Computed properties of BaPbAsI (Pmm2)

The formula and the starting structure were drawn at random, so another structure may well be more stable.

Method
PBE: plane-wave DFT (VASP), gave the structure
B3LYP: hybrid DFT (PySCF), at the PBE geometry
PET-OMAD-S: machine-learned potential, relaxed for itself

Computing times, on virtual CPUs of a shared server
Method | k-points | One run
PBE (VASP) | 7×6×4 | not given
revTPSS (VASP) | 7×6×4 | not given
B3LYP (PySCF) | 4×3×2 | 16 min on 1 CPU
PET-OMAD-S | n/a | under 1 s on 1 CPU
One run is the wall time to compute the 4-atom cell from scratch, at fixed geometry with those k-points, plus any analysis of its bands, orbitals and charges, which differs between methods.

The B3LYP k-mesh misses a band edge, which was reached by a step of 0.37 eV along the PBE bands. Spin-orbit coupling is left out of the properties listed below, though the crystal holds I and Pb. The formation energy's elemental references include the I2 molecule.

Properties
Property | Method and value
Band gap (eV) | PBE gives 0.13, B3LYP gives 1.04
Formation energy (eV/atom) | PBE gives −0.727, PET-OMAD-S gives −0.660
Volume per atom (Å³) | PBE gives 51.49, PET-OMAD-S gives 48.46
Highest TO phonon at Γ (cm⁻¹) | PBE gives 162, PET-OMAD-S gives 171

Local-orbital PBE+D3(BJ) in the program SIESTA has no result, as its cell changes shape by over a third as it relaxes.

Stability
At 0 K, PBE finds a vibration that is very soft or unstable.

Structure
The crystal is orthorhombic (Pmm2). Its primitive cell in JSON:
{"lattice_angstrom": [[4.5032, 0.0, 0.0], [0.0, 5.4566, 0.0], [0.0, 0.0, 8.3812]], "species": ["As", "I", "Ba", "Pb"], "fractional": [[0.0, 0.5, 0.6815], [0.5, 0.0, 0.1832], [0.0, 0.0, 0.4835], [0.5, 0.5, 0.888]]}

Ba has 2 As at 3.19 and 2 I at 3.38 Å.